Relaxed structures from a DFT study of Sc in place of Al paired with O in place of N at the 180° domain wall on (10-10) in wurtzite AlN

They can include metastable forms and reference structures, such as a clean host or a free molecule. Learned potentials proposed many of the starting structures, and made any amorphous part.

The defect with the wall at one place (Al107N107OSc, charge +1), relaxed in r2SCAN+rVV10:
216
Lattice="9.9454 0 0 0 9.3111 0 -0.0006 1.5534 24.2525" pbc="T T T"
N 2.707 2.242 0.941
N 7.679 2.242 0.944
N 2.707 5.346 0.944
N 7.678 5.346 0.947
N 2.707 8.45 0.942
N 7.679 8.449 0.944
Al 4.627 2.242 0.955
Al 9.599 2.242 0.958
Al 4.627 5.346 0.957
Al 9.598 5.346 0.963
Al 4.627 8.449 0.955
Al 9.6 8.45 0.958
N 0.238 0.69 1.816
Al 2.126 0.69 1.808
N 5.211 0.69 1.815
Al 7.098 0.69 1.81
N 0.238 3.793 1.818
Al 2.125 3.793 1.809
N 5.21 3.793 1.816
Al 7.097 3.793 1.811
N 0.238 6.899 1.818
Al 2.125 6.898 1.809
N 5.21 6.898 1.816
Al 7.097 6.898 1.811
N 2.718 0.691 3.603
Al 4.614 0.69 3.613
N 7.691 0.69 3.604
Al 9.586 0.691 3.613
N 2.718 3.793 3.603
Al 4.613 3.794 3.613
N 7.691 3.794 3.604
Al 9.586 3.793 3.614
N 2.718 6.898 3.603
Al 4.613 6.898 3.613
N 7.691 6.898 3.605
Al 9.586 6.898 3.614
N 0.232 2.242 4.498
Al 2.127 2.242 4.491
N 5.205 2.242 4.498
Al 7.1 2.242 4.492
N 0.232 5.346 4.497
Al 2.127 5.346 4.49
N 5.205 5.346 4.497
Al 7.1 5.346 4.492
Al 2.127 8.45 4.49
N 5.205 8.45 4.498
Al 7.1 8.45 4.492
N 0.232 8.45 4.497
N 2.725 2.242 6.286
Al 4.612 2.242 6.295
N 7.698 2.242 6.287
Al 9.585 2.242 6.295
N 2.726 5.345 6.285
Al 4.612 5.346 6.294
N 7.698 5.346 6.286
Al 9.585 5.346 6.293
N 2.726 8.45 6.285
Al 4.612 8.45 6.294
N 7.698 8.45 6.287
Al 9.585 8.45 6.293
Al 2.142 0.69 7.148
Al 7.114 0.691 7.149
Al 2.142 3.794 7.148
Al 7.114 3.794 7.149
Al 2.143 6.898 7.146
Al 7.113 6.898 7.148
N 0.222 0.69 7.156
N 5.194 0.691 7.159
N 0.222 3.794 7.156
N 5.194 3.794 7.158
N 0.223 6.898 7.152
N 5.193 6.898 7.157
Al 0.319 0.69 9.027
N 2.239 0.691 9.03
Al 5.292 0.691 9.03
N 7.211 0.691 9.032
Al 0.319 3.795 9.027
N 2.239 3.795 9.03
Al 5.292 3.794 9.03
N 7.211 3.794 9.032
Al 0.32 6.898 9.022
N 2.239 6.898 9.028
Al 5.291 6.898 9.028
N 7.21 6.898 9.03
Al 2.822 2.243 9.883
N 4.71 2.243 9.905
Al 7.795 2.243 9.884
N 9.681 2.243 9.898
Al 2.822 5.347 9.883
N 4.709 5.347 9.902
Al 7.794 5.348 9.882
N 9.681 5.349 9.895
Al 2.822 8.449 9.883
N 4.709 8.449 9.902
Al 7.794 8.448 9.882
N 9.681 8.447 9.895
Al 0.338 2.243 11.678
N 2.233 2.243 11.691
Al 5.311 2.243 11.688
N 7.207 2.243 11.697
N 2.234 5.349 11.69
Al 5.309 5.349 11.685
N 7.203 5.349 11.69
Al 0.341 5.354 11.675
Al 0.341 8.442 11.675
N 2.234 8.448 11.69
Al 5.309 8.447 11.685
N 7.203 8.448 11.691
Al 2.821 3.796 12.569
N 4.72 3.796 12.585
Al 7.798 3.801 12.565
N 9.693 3.805 12.562
Al 2.823 6.898 12.577
N 4.721 6.898 12.589
Al 7.795 6.898 12.574
N 9.693 6.898 12.586
Al 2.821 10 12.569
N 4.72 10.001 12.585
Al 7.798 9.995 12.565
N 9.693 9.991 12.562
Al 0.341 3.81 14.335
Al 0.341 9.987 14.335
N 2.241 3.789 14.38
Al 5.313 3.814 14.36
N 7.204 3.808 14.382
Al 0.344 6.898 14.368
N 2.237 6.898 14.381
Al 5.309 6.898 14.371
N 7.21 6.898 14.378
N 2.241 10.008 14.38
Al 5.313 9.983 14.36
N 7.204 9.989 14.382
Al 2.876 2.243 15.241
Al 7.784 2.243 15.182
N 9.637 2.243 15.152
N 4.781 2.243 15.263
Al 2.823 5.348 15.272
N 4.72 5.348 15.278
N 9.705 5.344 15.278
Al 7.809 5.356 15.265
Al 2.823 8.449 15.272
N 4.72 8.449 15.278
Al 7.809 8.441 15.265
N 9.705 8.453 15.278
Sc 0.375 2.243 17.068
N 2.433 2.243 17.07
Al 5.205 2.243 17.071
O 7.222 2.243 17.071
N 2.244 5.341 17.074
N 7.204 5.348 17.056
Al 0.343 5.372 17.075
Al 5.312 5.364 17.06
Al 0.343 8.425 17.075
Al 5.312 8.433 17.06
N 7.204 8.449 17.056
N 2.244 8.456 17.074
Al 2.877 3.82 17.987
N 4.782 3.807 17.978
Al 7.783 3.868 18.014
N 9.636 3.895 18.032
Al 2.825 6.899 17.976
N 4.723 6.899 17.97
Al 7.805 6.899 17.971
N 9.697 6.899 17.974
Al 7.783 9.929 18.014
N 9.636 9.902 18.032
Al 2.877 9.977 17.987
N 4.782 9.99 17.978
Al 0.337 3.818 19.803
N 2.24 3.798 19.756
Al 5.311 3.797 19.794
N 7.203 3.787 19.771
Al 0.336 6.899 19.78
N 2.235 6.899 19.762
Al 5.309 6.899 19.771
N 7.211 6.899 19.756
Al 0.337 9.98 19.803
N 2.24 9.999 19.756
Al 5.311 10 19.794
N 7.203 10.011 19.771
Al 2.822 2.243 20.663
N 4.717 2.243 20.661
Al 7.809 2.243 20.675
N 9.702 2.243 20.66
N 4.721 5.35 20.662
Al 2.826 5.352 20.667
Al 7.802 5.354 20.673
N 9.693 5.358 20.684
Al 2.825 8.446 20.667
N 4.721 8.448 20.662
Al 7.802 8.444 20.673
N 9.693 8.439 20.684
N 2.225 2.243 22.446
N 7.198 2.243 22.45
Al 0.339 2.243 22.476
Al 5.308 2.243 22.472
N 2.226 5.347 22.45
Al 5.308 5.349 22.472
N 7.195 5.348 22.45
Al 0.339 5.351 22.484
Al 0.339 8.446 22.484
Al 5.308 8.449 22.472
N 2.226 8.45 22.45
N 7.195 8.45 22.45
Al 2.807 3.795 23.324
N 4.726 3.795 23.322
Al 7.779 3.796 23.328
N 9.699 3.795 23.326
Al 2.808 6.899 23.327
N 4.726 6.899 23.325
Al 7.779 6.899 23.33
N 9.698 6.899 23.336
Al 2.808 10.003 23.324
N 4.726 10.003 23.322
Al 7.779 10.002 23.328
N 9.699 10.003 23.326

The defect with the wall at one place (Al107N107OSc, charge +1), relaxed in r2SCAN+rVV10:
216
Lattice="9.9454 0 0 0 9.3111 0 -0.0006 1.5534 24.2525" pbc="T T T"
N 2.731 2.241 0.936
Al 4.649 2.241 0.938
N 7.701 2.241 0.938
Al 9.621 2.241 0.928
N 2.73 5.345 0.939
Al 4.648 5.345 0.939
N 7.702 5.345 0.94
Al 9.622 5.344 0.934
N 2.73 8.449 0.938
Al 4.648 8.449 0.939
N 7.702 8.449 0.94
Al 9.622 8.45 0.934
N 0.259 0.693 1.801
Al 2.147 0.691 1.789
N 5.232 0.689 1.812
Al 7.118 0.69 1.792
N 0.259 3.789 1.801
Al 2.147 3.792 1.789
N 5.232 3.793 1.812
Al 7.118 3.793 1.792
N 0.259 6.897 1.804
Al 2.146 6.897 1.791
N 5.231 6.897 1.814
Al 7.119 6.897 1.793
N 2.737 0.692 3.595
Al 4.63 0.691 3.596
N 7.707 0.691 3.603
Al 9.602 0.699 3.58
N 2.737 3.791 3.595
Al 4.63 3.792 3.596
N 7.707 3.792 3.603
Al 9.602 3.784 3.58
N 2.734 6.897 3.6
Al 4.628 6.897 3.597
N 7.709 6.897 3.605
Al 9.605 6.897 3.585
N 0.247 2.241 4.492
Al 2.147 2.242 4.482
N 5.22 2.241 4.498
Al 7.116 2.242 4.486
N 0.245 5.332 4.465
Al 2.145 5.34 4.474
N 5.223 5.346 4.499
Al 7.118 5.344 4.478
N 5.223 8.448 4.499
N 0.245 8.462 4.465
Al 2.145 8.454 4.474
Al 7.118 8.451 4.478
Al 9.607 5.327 6.236
Al 9.607 8.468 6.236
N 2.727 2.242 6.286
Al 4.623 2.242 6.279
N 7.706 2.242 6.291
Al 9.605 2.242 6.276
N 2.734 5.334 6.277
Al 4.62 5.331 6.275
N 7.701 5.354 6.305
N 7.701 8.441 6.305
N 2.734 8.461 6.278
Al 4.619 8.464 6.275
N 0.278 6.898 7.036
Al 2.159 6.897 7.132
Al 7.052 6.898 7.112
N 0.237 0.686 7.185
Al 2.14 0.693 7.178
N 5.217 0.691 7.185
Al 7.109 0.696 7.174
N 0.237 3.797 7.185
Al 2.141 3.791 7.178
N 5.217 3.792 7.185
Al 7.109 3.787 7.174
N 5.188 6.897 7.195
N 2.734 0.7 8.972
Al 4.62 0.702 8.969
N 7.698 0.671 8.974
Al 9.605 0.72 8.98
N 2.734 3.784 8.972
Al 4.619 3.781 8.969
N 7.697 3.812 8.974
Al 9.605 3.764 8.98
N 2.651 6.898 8.976
Al 4.569 6.897 8.977
O 7.553 6.899 8.978
Sc 9.678 6.898 8.974
N 0.238 2.242 9.882
Al 2.137 2.242 9.88
N 5.222 2.241 9.874
Al 7.114 2.242 9.88
Al 2.158 5.308 9.901
Al 7.051 5.289 9.91
N 5.187 5.354 9.871
N 5.188 8.441 9.871
Al 2.159 8.487 9.902
Al 7.051 8.505 9.909
N 0.277 5.228 9.951
N 0.277 8.567 9.951
N 7.701 8.439 11.649
N 2.728 2.242 11.668
Al 4.628 2.242 11.675
N 7.706 2.241 11.662
Al 9.608 2.242 11.687
N 2.734 5.343 11.683
Al 4.621 5.346 11.693
Al 9.609 5.321 11.717
N 7.701 5.355 11.65
Al 4.621 8.449 11.692
N 2.734 8.452 11.683
Al 9.609 8.474 11.717
N 0.244 3.78 12.596
Al 2.139 3.788 12.579
N 5.222 3.793 12.562
Al 7.113 3.788 12.571
N 0.24 6.897 12.568
Al 2.139 6.898 12.574
N 5.22 6.898 12.566
Al 7.109 6.898 12.575
N 0.244 10.014 12.596
Al 2.139 10.007 12.579
N 5.222 10.001 12.562
Al 7.113 10.006 12.571
N 2.744 3.792 14.36
Al 4.63 3.793 14.375
N 7.714 3.795 14.352
Al 9.602 3.789 14.394
N 2.74 6.897 14.357
Al 4.627 6.898 14.377
N 7.716 6.898 14.35
Al 9.604 6.897 14.383
N 2.744 10.003 14.36
Al 4.631 10.002 14.375
N 7.714 10 14.351
Al 9.602 10.007 14.394
N 0.239 2.242 15.247
Al 2.16 2.242 15.238
N 5.215 2.242 15.227
Al 7.131 2.242 15.23
N 0.24 5.346 15.234
Al 2.16 5.345 15.233
N 5.214 5.346 15.227
Al 7.132 5.346 15.23
N 0.24 8.449 15.234
N 5.214 8.449 15.227
Al 7.132 8.449 15.23
Al 2.16 8.45 15.233
Al 0.343 2.242 17.125
N 2.263 2.242 17.108
Al 5.313 2.242 17.113
N 7.233 2.242 17.1
Al 0.341 5.346 17.118
N 2.261 5.346 17.103
Al 5.313 5.346 17.113
N 7.233 5.346 17.1
Al 0.341 8.449 17.118
N 2.261 8.45 17.103
Al 5.313 8.45 17.113
N 7.233 8.45 17.099
Al 2.844 3.795 17.97
N 4.731 3.794 17.974
Al 7.815 3.794 17.968
N 9.702 3.795 17.978
Al 2.843 6.898 17.969
N 4.73 6.898 17.974
Al 7.815 6.898 17.967
N 9.702 6.898 17.977
Al 2.844 10.001 17.97
N 4.731 10.001 17.974
Al 7.815 10.001 17.968
N 9.702 10 17.978
Al 0.354 3.795 19.775
N 2.25 3.795 19.764
Al 5.327 3.794 19.772
N 7.222 3.794 19.762
Al 0.354 6.898 19.773
N 2.25 6.898 19.763
Al 5.327 6.898 19.772
N 7.222 6.898 19.762
Al 0.354 10.001 19.775
N 2.25 10.001 19.764
Al 5.327 10.001 19.772
N 7.222 10.001 19.762
Al 2.84 2.242 20.651
N 4.736 2.242 20.657
Al 7.813 2.242 20.65
N 9.709 2.242 20.657
Al 2.84 5.347 20.651
N 4.736 5.346 20.657
Al 7.813 5.346 20.65
N 9.708 5.347 20.658
Al 2.84 8.45 20.652
N 4.736 8.45 20.658
Al 7.813 8.45 20.651
N 9.708 8.449 20.659
N 2.243 2.243 22.446
N 7.215 2.242 22.445
N 2.243 5.347 22.446
N 7.215 5.347 22.445
N 2.243 8.45 22.447
N 7.215 8.45 22.446
Al 0.356 2.242 22.453
Al 5.328 2.242 22.454
Al 0.356 5.347 22.453
Al 5.328 5.347 22.454
Al 0.355 8.45 22.455
Al 5.328 8.45 22.455
Al 2.828 3.795 23.308
N 4.748 3.795 23.317
Al 7.797 3.795 23.307
N 9.716 3.795 23.312
Al 2.827 6.898 23.309
N 4.747 6.898 23.319
Al 7.798 6.898 23.309
N 9.718 6.898 23.316
Al 2.827 10.002 23.309
N 4.747 10.002 23.319
Al 7.798 10.002 23.309
N 9.718 10.002 23.316

The defect with the wall at one place (Al107N107OSc, charge +1), relaxed in r2SCAN+rVV10:
216
Lattice="9.9454 0 0 0 9.3111 0 -0.0006 1.5534 24.2525" pbc="T T T"
N 2.714 2.242 0.937
Al 4.633 2.242 0.941
N 7.686 2.242 0.939
Al 9.606 2.242 0.94
N 2.714 5.346 0.937
Al 4.633 5.346 0.941
N 7.686 5.347 0.939
Al 9.606 5.347 0.94
N 2.714 8.45 0.938
Al 4.633 8.45 0.941
N 7.686 8.45 0.939
Al 9.606 8.45 0.941
N 0.245 0.691 1.808
Al 2.132 0.691 1.794
N 5.217 0.69 1.81
Al 7.104 0.69 1.796
N 0.245 3.794 1.805
Al 2.132 3.794 1.793
N 5.217 3.794 1.808
Al 7.104 3.794 1.794
N 0.245 6.898 1.809
Al 2.132 6.898 1.795
N 5.217 6.898 1.81
Al 7.104 6.898 1.796
N 2.724 0.691 3.598
Al 4.62 0.691 3.599
N 7.697 0.69 3.6
Al 9.593 0.691 3.597
N 2.725 3.794 3.595
Al 4.62 3.794 3.597
N 7.696 3.794 3.597
Al 9.592 3.794 3.592
N 2.724 6.898 3.598
Al 4.62 6.898 3.599
N 7.697 6.898 3.6
Al 9.593 6.897 3.597
N 0.237 2.246 4.485
Al 2.133 2.244 4.475
N 5.21 2.243 4.492
Al 7.105 2.244 4.476
N 0.237 5.343 4.485
Al 2.133 5.345 4.475
N 5.21 5.345 4.492
Al 7.105 5.345 4.476
N 0.236 8.45 4.489
Al 2.132 8.45 4.475
N 5.212 8.45 4.493
Al 7.108 8.45 4.48
N 2.732 2.246 6.279
Al 4.616 2.247 6.279
N 7.702 2.244 6.282
Al 9.591 2.248 6.272
N 2.732 5.343 6.279
Al 4.616 5.342 6.279
N 7.702 5.345 6.282
Al 9.591 5.34 6.272
N 2.733 8.45 6.278
Al 4.617 8.45 6.279
N 7.703 8.45 6.292
Al 9.593 8.45 6.279
N 0.235 0.7 7.129
Al 2.152 0.693 7.129
Al 7.112 0.696 7.133
Al 2.145 3.795 7.14
Al 7.117 3.795 7.14
N 0.235 6.889 7.129
Al 2.152 6.896 7.129
Al 7.112 6.893 7.133
N 5.195 0.693 7.152
N 0.224 3.795 7.154
N 5.198 3.795 7.156
N 5.195 6.896 7.152
Al 0.321 0.708 8.986
N 2.245 0.686 9.025
Al 5.289 0.711 9.015
N 7.198 0.706 9.036
Al 0.325 3.795 9.023
N 2.24 3.795 9.029
Al 5.29 3.795 9.024
N 7.213 3.795 9.029
Al 0.321 6.882 8.985
N 2.245 6.904 9.025
Al 5.289 6.879 9.015
N 7.198 6.883 9.036
Al 7.782 8.45 9.786
N 9.623 8.45 9.766
Al 2.819 2.244 9.888
N 4.706 2.245 9.905
N 9.69 2.24 9.905
Al 7.803 2.252 9.883
Al 2.819 5.346 9.888
N 4.706 5.344 9.905
Al 7.803 5.337 9.883
N 9.69 5.35 9.905
Al 2.87 8.45 9.856
N 4.764 8.45 9.89
N 2.239 2.237 11.697
N 7.199 2.245 11.681
Al 0.341 2.268 11.703
Al 5.31 2.261 11.689
Al 0.341 5.322 11.703
Al 5.31 5.329 11.689
N 7.199 5.345 11.681
N 2.239 5.352 11.697
Sc 0.371 8.45 11.688
N 2.425 8.45 11.693
Al 5.209 8.45 11.696
O 7.214 8.45 11.695
Al 2.819 3.795 12.598
N 4.718 3.795 12.594
Al 7.799 3.795 12.593
N 9.693 3.795 12.597
Al 7.776 6.826 12.636
Al 2.872 6.874 12.608
N 4.778 6.888 12.599
Al 2.871 10.027 12.608
N 4.778 10.014 12.599
Al 7.776 10.075 12.636
N 9.632 6.801 12.654
N 9.632 10.1 12.654
Al 0.335 3.795 14.401
N 2.233 3.795 14.385
Al 5.308 3.795 14.393
N 7.209 3.795 14.379
Al 0.337 6.877 14.424
N 2.239 6.896 14.379
Al 5.31 6.897 14.415
N 7.201 6.908 14.393
Al 0.337 10.024 14.424
N 2.239 10.005 14.379
Al 5.31 10.005 14.415
N 7.201 9.994 14.393
Al 2.821 2.248 15.295
N 4.72 2.246 15.284
Al 7.797 2.25 15.3
N 9.691 2.254 15.306
Al 2.821 5.342 15.295
N 4.72 5.344 15.284
Al 7.797 5.34 15.3
N 9.691 5.336 15.306
Al 2.818 8.451 15.29
N 4.716 8.451 15.283
Al 7.804 8.451 15.303
N 9.7 8.451 15.283
Al 0.336 2.248 17.099
N 2.233 2.244 17.077
Al 5.306 2.245 17.088
N 7.203 2.244 17.076
Al 0.336 5.342 17.099
N 2.233 5.346 17.077
Al 5.306 5.345 17.088
N 7.203 5.347 17.076
Al 0.337 8.451 17.091
N 2.233 8.451 17.073
Al 5.306 8.451 17.087
N 7.205 8.451 17.076
Al 2.822 3.795 17.981
N 4.718 3.795 17.973
Al 7.793 3.795 17.982
N 9.689 3.795 17.983
Al 2.822 6.899 17.978
N 4.719 6.899 17.97
Al 7.794 6.898 17.98
N 9.691 6.899 17.973
Al 2.822 10.003 17.978
N 4.719 10.003 17.97
Al 7.794 10.003 17.98
N 9.691 10.002 17.973
Al 0.333 3.795 19.778
N 2.232 3.795 19.765
Al 5.305 3.795 19.772
N 7.203 3.795 19.765
Al 0.333 6.899 19.773
N 2.232 6.899 19.762
Al 5.306 6.899 19.771
N 7.204 6.899 19.763
Al 0.333 10.002 19.773
N 2.232 10.002 19.762
Al 5.306 10.003 19.771
N 7.204 10.003 19.763
Al 2.824 2.243 20.657
N 4.718 2.243 20.657
Al 7.796 2.243 20.658
N 9.691 2.242 20.66
Al 2.824 5.348 20.657
N 4.718 5.348 20.657
Al 7.796 5.347 20.658
N 9.69 5.348 20.66
Al 2.824 8.451 20.657
N 4.718 8.451 20.656
Al 7.796 8.451 20.657
N 9.691 8.451 20.658
N 2.225 2.243 22.446
N 7.197 2.243 22.447
N 2.225 5.348 22.446
N 7.197 5.348 22.447
N 2.225 8.451 22.445
N 7.197 8.451 22.446
Al 0.338 2.243 22.459
Al 5.31 2.243 22.458
Al 0.338 5.348 22.46
Al 5.31 5.348 22.458
Al 0.338 8.451 22.459
Al 5.31 8.451 22.457
Al 2.81 3.795 23.312
N 4.729 3.795 23.317
Al 7.782 3.795 23.313
N 9.701 3.795 23.317
Al 2.81 6.899 23.313
N 4.729 6.899 23.317
Al 7.782 6.9 23.313
N 9.701 6.9 23.317
Al 2.81 10.003 23.313
N 4.729 10.003 23.317
Al 7.782 10.003 23.314
N 9.701 10.002 23.318

The defect with the wall at one place (Al107N107OSc, charge +1), relaxed in r2SCAN+rVV10:
216
Lattice="9.9454 0 0 0 9.3111 0 -0.0006 1.5534 24.2525" pbc="T T T"
N 2.717 2.242 0.937
Al 4.637 2.242 0.94
N 7.689 2.242 0.94
Al 9.608 2.241 0.94
N 2.718 5.346 0.938
Al 4.637 5.346 0.94
N 7.689 5.346 0.94
Al 9.608 5.346 0.94
N 2.717 8.449 0.938
Al 4.637 8.449 0.94
N 7.689 8.449 0.94
Al 9.608 8.449 0.941
N 0.249 0.69 1.807
Al 2.136 0.69 1.795
N 5.222 0.69 1.809
Al 7.108 0.69 1.798
N 0.249 3.794 1.804
Al 2.136 3.794 1.793
N 5.222 3.794 1.808
Al 7.108 3.794 1.798
N 0.249 6.897 1.807
Al 2.136 6.897 1.795
N 5.222 6.897 1.809
Al 7.108 6.897 1.798
N 2.731 0.691 3.596
Al 4.625 0.691 3.596
N 7.703 0.69 3.6
Al 9.598 0.691 3.595
N 2.732 3.794 3.593
Al 4.626 3.794 3.596
N 7.702 3.794 3.601
Al 9.596 3.794 3.59
N 2.731 6.897 3.596
Al 4.625 6.897 3.597
N 7.703 6.898 3.6
Al 9.598 6.897 3.595
N 0.245 2.245 4.484
Al 2.143 2.244 4.476
N 5.218 2.242 4.492
Al 7.115 2.241 4.485
N 0.245 5.343 4.484
Al 2.143 5.344 4.477
N 5.218 5.346 4.492
Al 7.115 5.347 4.485
N 0.246 8.45 4.486
Al 2.143 8.45 4.478
N 5.218 8.45 4.492
Al 7.117 8.45 4.485
N 2.735 2.246 6.276
Al 4.633 2.244 6.275
N 7.703 2.241 6.291
Al 9.601 2.25 6.265
N 2.736 5.342 6.276
Al 4.633 5.344 6.275
N 7.703 5.347 6.291
Al 9.601 5.338 6.265
N 2.731 8.45 6.282
Al 4.631 8.45 6.274
N 7.71 8.45 6.288
Al 9.607 8.45 6.269
Al 2.14 0.698 7.147
Al 2.14 6.89 7.147
N 0.244 0.702 7.156
N 5.226 0.687 7.178
Al 7.119 0.686 7.17
N 0.244 3.794 7.176
Al 2.14 3.794 7.159
N 5.216 3.794 7.181
Al 7.11 3.794 7.167
N 0.244 6.886 7.156
N 5.226 6.901 7.178
Al 7.119 6.903 7.17
N 2.758 0.705 8.948
Al 9.598 0.704 8.935
N 2.758 6.883 8.948
Al 9.598 6.885 8.935
Al 4.641 0.709 8.955
N 7.703 0.675 8.994
N 2.731 3.794 8.965
Al 4.618 3.794 8.967
N 7.71 3.794 8.971
Al 9.598 3.794 8.965
Al 4.641 6.88 8.955
N 7.703 6.914 8.994
N 0.294 8.45 9.717
Al 2.181 8.45 9.745
N 0.228 2.238 9.842
Al 2.15 2.244 9.824
N 5.204 2.246 9.84
Al 7.122 2.246 9.83
Al 2.15 5.345 9.824
N 5.204 5.342 9.84
Al 7.122 5.342 9.83
N 0.228 5.351 9.842
N 5.213 8.45 9.884
Al 7.106 8.45 9.872
Al 4.606 8.45 11.628
Al 5.295 2.247 11.714
N 7.207 2.233 11.712
Al 0.32 2.284 11.722
N 2.234 2.259 11.71
Al 0.32 5.305 11.722
N 2.234 5.33 11.71
Al 5.295 5.342 11.713
N 7.207 5.356 11.712
Sc 0.296 8.45 11.732
N 2.53 8.45 11.651
O 7.575 8.45 11.677
Al 2.828 3.795 12.591
N 4.713 3.795 12.589
Al 7.79 3.795 12.588
N 9.671 3.795 12.604
Al 2.808 6.814 12.636
Al 7.809 6.847 12.618
N 4.704 6.878 12.598
N 4.704 10.022 12.598
Al 2.808 10.086 12.636
Al 7.809 10.053 12.618
N 9.668 0.821 12.682
N 9.668 6.768 12.682
Al 0.325 3.795 14.407
N 2.227 3.795 14.383
Al 5.304 3.795 14.393
N 7.2 3.795 14.379
N 2.219 6.896 14.4
Al 5.303 6.905 14.393
N 7.195 6.91 14.375
N 2.219 10.005 14.4
Al 5.303 9.995 14.393
N 7.195 9.991 14.375
Al 0.325 6.867 14.453
Al 0.325 10.033 14.453
N 4.715 2.24 15.277
Al 7.784 2.247 15.294
Al 2.817 2.252 15.303
N 9.679 2.261 15.32
Al 2.817 5.337 15.303
N 4.715 5.349 15.277
Al 7.784 5.342 15.294
N 9.679 5.329 15.32
Al 2.814 8.45 15.3
N 4.708 8.45 15.277
Al 7.788 8.45 15.296
N 9.686 8.45 15.289
N 2.227 2.245 17.082
Al 5.3 2.242 17.083
N 7.195 2.242 17.074
Al 0.328 2.251 17.108
Al 0.328 5.339 17.108
N 2.227 5.345 17.082
Al 5.3 5.347 17.083
N 7.195 5.348 17.074
Al 0.328 8.45 17.097
N 2.225 8.45 17.078
Al 5.3 8.45 17.083
N 7.198 8.45 17.073
Al 2.818 3.795 17.986
N 4.713 3.795 17.968
Al 7.785 3.795 17.98
N 9.682 3.795 17.992
Al 2.816 6.898 17.982
N 4.712 6.899 17.968
Al 7.787 6.898 17.979
N 9.685 6.899 17.977
Al 2.816 10.002 17.982
N 4.712 10.001 17.968
Al 7.787 10.003 17.979
N 9.685 10.002 17.977
Al 0.329 3.795 19.783
N 2.228 3.795 19.768
Al 5.302 3.795 19.77
N 7.199 3.795 19.764
Al 0.329 6.899 19.776
N 2.227 6.899 19.765
Al 5.302 6.899 19.769
N 7.2 6.899 19.763
Al 0.329 10.002 19.776
N 2.227 10.002 19.765
Al 5.302 10.002 19.769
N 7.2 10.002 19.762
Al 2.821 2.242 20.659
N 4.715 2.243 20.656
Al 7.793 2.243 20.658
N 9.687 2.241 20.663
Al 2.821 5.348 20.659
N 4.715 5.347 20.656
Al 7.793 5.347 20.658
N 9.687 5.348 20.663
Al 2.821 8.451 20.658
N 4.715 8.451 20.656
Al 7.793 8.451 20.657
N 9.687 8.451 20.66
N 2.224 2.243 22.448
N 7.197 2.243 22.447
N 2.224 5.347 22.448
N 7.197 5.347 22.447
N 2.224 8.451 22.447
N 7.197 8.451 22.447
Al 0.337 2.242 22.461
Al 5.31 2.243 22.457
Al 0.337 5.348 22.461
Al 5.31 5.347 22.457
Al 0.337 8.451 22.459
Al 5.31 8.451 22.456
Al 2.81 3.795 23.313
N 4.73 3.795 23.316
Al 7.782 3.795 23.314
N 9.701 3.795 23.317
Al 2.811 6.899 23.313
N 4.73 6.899 23.316
Al 7.782 6.899 23.314
N 9.701 6.9 23.318
Al 2.81 10.002 23.314
N 4.73 10.002 23.316
Al 7.782 10.002 23.314
N 9.701 10.002 23.318
